Relaxed surfaces of KIrS2 (P-3m1)

Miller indices refer to the conventional cell with roughly a = 3.7 Å, c = 6.9 Å. A slab's termination, or an adsorbate's site, needn't be the most stable one. Unless it was free, the lattice is the bulk crystal's, which may come from another functional.

A (0001) slab (4 Ir, 4 K and 8 S atoms), relaxed in r2SCAN:
16
Lattice="3.6838 0 0 0 6.3806 0 0 0 29.4034" pbc="T T F"
K 0 6.351 8.026
S 0 2.142 10.084
S 1.842 5.304 10.118
Ir 0 0.007 11.247
Ir 1.842 3.183 11.23
S 1.842 1.072 12.375
S 0 4.243 12.387
K 1.842 3.191 14.703
K 0 6.38 14.701
S 0 2.118 17.029
S 1.842 5.328 17.017
Ir 0 0.007 18.173
Ir 1.842 3.183 18.157
S 1.842 1.048 19.319
S 0 4.266 19.285
K 1.842 3.22 21.377

A (0001) slab (2 Ir, 2 K and 4 S atoms), relaxed in r2SCAN with the first 3 atoms held:
8
Lattice="3.6838 0 0 -1.8419 3.1903 0 0 0 27.0819" pbc="T T F"
K 0 0 12.38
S 0 2.127 14.702
Ir 0 0 15.841
S 0 2.127 7.851
Ir 0 0 8.935
S 1.842 1.063 10.12
S 1.842 1.063 16.981
K 0 0 19.245

A (10-10) slab (5 Ir, 5 K and 10 S atoms), relaxed in r2SCAN:
20
Lattice="3.6838 0 0 0 6.9217 0 0 0 30.448" pbc="T T F"
S 0 5.019 8.042
K 1.842 0.541 8.06
Ir 1.842 3.902 8.972
S 0 2.536 9.8
S 1.842 4.651 11.116
K 0 0.108 11.744
Ir 0 3.516 12.063
S 1.842 2.314 13.098
S 0 4.608 14.18
K 1.842 0 15.224
Ir 1.842 3.461 15.224
S 0 2.313 16.268
S 1.842 4.608 17.35
Ir 0 3.405 18.385
K 0 6.814 18.704
S 1.842 2.271 19.332
S 0 4.386 20.648
Ir 1.842 3.02 21.476
S 0 1.903 22.406
K 1.842 6.38 22.388

A (10-11) slab (10 Ir, 10 K and 20 S atoms), relaxed in r2SCAN:
40
Lattice="7.3676 0 0 1.8419 7.6215 0 0 0 30.0467" pbc="T T F"
K 7.374 0.163 7.627
S 1.841 4.636 8.806
S 5.522 4.586 8.772
Ir 3.687 3.227 9.355
Ir 7.357 3.243 9.358
S 1.838 1.713 9.701
S 5.524 1.717 9.701
K 3.751 6.387 10.509
K 7.298 6.393 10.509
S 7.369 3.245 11.64
S 3.683 3.255 11.635
Ir 1.841 1.83 12.143
Ir 5.527 1.83 12.14
S 3.684 0.334 12.624
S 7.367 0.329 12.61
K 1.843 4.983 13.504
K 5.525 4.973 13.527
S 1.841 1.957 14.552
S 5.527 1.957 14.552
Ir 3.684 0.475 15.027
Ir 7.368 0.47 15.02
S 3.685 6.609 15.494
S 7.367 6.609 15.495
K 3.683 3.583 16.542
K 7.368 3.593 16.52
S 3.684 0.615 17.437
S 7.368 0.61 17.423
Ir 3.685 6.736 17.904
Ir 7.366 6.736 17.907
S 1.843 5.311 18.412
S 5.524 5.321 18.407
K 1.774 2.179 19.538
K 5.595 2.173 19.537
S 7.369 6.849 20.345
S 3.688 6.853 20.346
Ir 1.838 5.339 20.691
Ir 5.537 5.323 20.688
S 3.684 3.93 21.241
S 7.372 3.98 21.275
K 3.678 0.782 22.42

A (20-21) slab (14 Ir, 14 K and 28 S atoms), relaxed in r2SCAN:
56
Lattice="7.3676 0 0 1.8419 14.2062 0 0 0 26.4471" pbc="T T F"
K 7.367 13.767 7.541
S 3.682 4.117 7.998
S 7.369 4.117 7.997
Ir 1.842 2.845 8.726
Ir 5.526 2.862 8.726
K 5.526 6.429 8.707
K 1.842 6.407 8.751
S 3.684 1.387 9.308
S 7.368 1.386 9.305
S 3.684 10.719 9.343
S 7.368 10.768 9.357
Ir 1.848 9.548 10.204
Ir 5.519 9.549 10.204
K 1.901 12.861 10.718
K 5.466 12.862 10.717
S 3.684 8.114 10.854
S 7.367 8.11 10.852
S 1.842 3.264 10.953
S 5.526 3.254 10.96
Ir 3.685 1.959 11.687
Ir 7.366 1.956 11.684
K 3.686 5.342 12.325
K 7.365 5.346 12.304
S 1.843 0.576 12.449
S 5.525 0.568 12.44
S 1.84 10.004 12.458
S 5.528 10.004 12.458
Ir 3.684 8.684 13.222
Ir 7.368 8.685 13.225
S 3.685 2.595 14.007
S 7.367 2.587 13.998
S 1.844 7.365 13.989
S 5.524 7.365 13.989
K 3.686 12.022 14.143
K 7.365 12.027 14.122
Ir 1.843 1.207 14.763
Ir 5.524 1.204 14.76
S 1.842 14.105 15.495
S 5.526 14.115 15.487
S 3.685 9.259 15.596
S 7.367 9.255 15.593
K 1.783 4.508 15.729
K 5.585 4.507 15.73
Ir 1.835 7.821 16.244
Ir 5.533 7.82 16.244
S 1.841 1.777 17.143
S 5.526 1.775 17.139
S 3.684 6.601 17.09
S 7.368 6.65 17.104
Ir 3.684 0.301 17.722
Ir 7.367 0.317 17.722
K 5.526 10.939 17.74
K 1.842 10.962 17.696
S 3.682 13.252 18.45
S 7.369 13.252 18.449
K 3.685 3.602 18.906
